Relaxed point defects in Ti2Si (Pnma)

Each is one defect in a periodic cell, named by the atoms that it adds and removes. Nearby atoms may have rearranged, and its site needn't be the most stable one. Unless it was free, the lattice is the bulk crystal's, which may come from another functional.

One Ti vacancy (Si24Ti47, net moment 1.5 μB), relaxed in r2SCAN:
71
Lattice="-6.6402 0 -8.1064 0 -10.5148 0 -0.0589 0 16.2614" pbc="T T T"
Ti -6.311 -7.886 -5.382
Ti -6.315 -4.395 -5.394
Ti -6.315 -0.863 -5.394
Ti -4.198 -2.629 -4.578
Ti -4.091 -9.547 -4.541
Ti -4.091 -6.225 -4.541
Si -5.015 -4.423 -2.954
Si -5.015 -0.835 -2.954
Si -5.077 -7.886 -2.919
Ti -3.672 -9.629 -1.338
Ti -3.672 -6.143 -1.338
Ti -3.674 -2.629 -1.35
Si -1.751 -7.886 -1.165
Si -1.727 -4.381 -1.106
Si -1.727 -0.877 -1.106
Ti -5.811 -7.886 -0.511
Ti -5.814 -4.381 -0.541
Ti -5.814 -0.876 -0.541
Ti -0.884 -9.623 0.528
Ti -0.884 -6.15 0.528
Ti -0.859 -2.629 0.549
Si -4.945 -9.655 1.105
Si -4.945 -6.117 1.105
Si -4.96 -2.629 1.115
Ti -3.01 -7.886 1.352
Ti -3.007 -4.379 1.357
Ti -3.007 -0.879 1.357
Ti -6.268 -7.886 2.672
Ti -6.366 -4.398 2.72
Ti -6.366 -0.859 2.72
Si -1.633 -9.64 2.958
Si -1.633 -6.132 2.958
Si -1.624 -2.629 2.964
Ti -4.212 -9.645 3.548
Ti -4.212 -6.127 3.548
Ti -4.224 -2.629 3.551
Ti -2.488 -7.886 4.606
Ti -2.477 -4.376 4.613
Ti -2.477 -0.882 4.613
Si -5.082 -7.886 5.19
Si -5.07 -4.387 5.198
Si -5.07 -0.87 5.198
Ti -0.361 -9.634 5.443
Ti -0.361 -6.138 5.443
Ti -0.329 -2.629 5.43
Ti -3.707 -9.631 6.804
Ti -3.707 -6.141 6.804
Ti -3.69 -2.629 6.798
Si -1.755 -7.886 7.046
Si -1.754 -4.397 7.055
Si -1.754 -0.861 7.055
Ti -5.872 -7.886 7.606
Ti -5.847 -4.39 7.611
Ti -5.847 -0.867 7.611
Ti -0.905 -9.626 8.722
Ti -0.905 -6.146 8.722
Ti -0.898 -2.629 8.676
Si -4.975 -2.629 9.248
Si -5.009 -9.632 9.295
Si -5.009 -6.14 9.295
Ti -3.068 -7.886 9.455
Ti -3.032 -4.407 9.525
Ti -3.032 -0.851 9.525
Si -1.656 -2.629 11.081
Si -1.638 -9.536 11.176
Si -1.638 -6.236 11.176
Ti -2.499 -4.364 12.71
Ti -2.499 -0.894 12.71
Ti -0.4 -9.645 13.565
Ti -0.4 -6.127 13.565
Ti -0.377 -2.629 13.563

One Si vacancy (Si23Ti48, net moment 0.3 μB), relaxed in r2SCAN:
71
Lattice="-6.6402 0 -8.1064 0 -10.5148 0 -0.0589 0 16.2614" pbc="T T T"
Ti -6.323 -4.381 -5.396
Ti -6.424 -7.791 -5.345
Ti -6.424 -0.972 -5.345
Ti -4.331 -9.639 -4.89
Ti -4.182 -6.146 -4.574
Ti -4.182 -2.617 -4.574
Si -5.039 -7.956 -2.995
Si -5.039 -0.807 -2.995
Si -5.019 -4.381 -2.936
Ti -3.636 -6.165 -1.356
Ti -3.636 -2.597 -1.356
Ti -3.629 -9.639 -1.348
Si -1.653 -7.914 -1.097
Si -1.711 -4.381 -1.075
Si -1.653 -0.849 -1.097
Ti -5.788 -7.894 -0.558
Ti -5.788 -0.868 -0.558
Ti -5.797 -4.381 -0.532
Ti -0.816 -9.639 0.61
Ti -0.847 -6.146 0.554
Ti -0.847 -2.616 0.554
Si -4.953 -9.639 1.11
Si -4.948 -6.144 1.101
Si -4.948 -2.619 1.101
Ti -3.026 -4.381 1.342
Ti -3 -7.889 1.357
Ti -3 -0.873 1.357
Ti -6.362 -7.898 2.724
Ti -6.354 -4.381 2.721
Ti -6.362 -0.865 2.724
Si -1.65 -9.639 2.986
Si -1.689 -6.088 2.955
Si -1.689 -2.675 2.955
Ti -4.254 -9.639 3.563
Ti -4.26 -6.133 3.558
Ti -4.26 -2.63 3.558
Ti -2.503 -7.865 4.595
Ti -2.514 -4.381 4.633
Ti -2.503 -0.897 4.595
Si -5.076 -7.875 5.234
Si -5.092 -4.381 5.209
Si -5.076 -0.887 5.234
Ti -0.382 -9.639 5.43
Ti -0.33 -6.134 5.419
Ti -0.33 -2.628 5.419
Ti -3.644 -9.639 6.695
Ti -3.692 -6.143 6.812
Ti -3.692 -2.62 6.812
Si -1.72 -7.872 7.015
Si -1.74 -4.381 7.045
Si -1.72 -0.89 7.015
Ti -5.833 -4.381 7.626
Ti -5.739 -8.012 7.726
Ti -5.739 -0.75 7.726
Ti -0.9 -9.639 8.668
Ti -0.884 -6.138 8.689
Ti -0.884 -2.624 8.689
Si -4.983 -6.143 9.273
Si -4.983 -2.62 9.273
Ti -2.976 -7.828 9.478
Ti -3.034 -4.381 9.506
Ti -2.976 -0.935 9.478
Si -1.704 -9.639 11.066
Si -1.653 -6.136 11.117
Si -1.653 -2.626 11.117
Ti -2.539 -7.929 12.723
Ti -2.539 -0.833 12.723
Ti -2.5 -4.381 12.751
Ti -0.357 -9.639 13.574
Ti -0.389 -6.146 13.58
Ti -0.389 -2.616 13.58
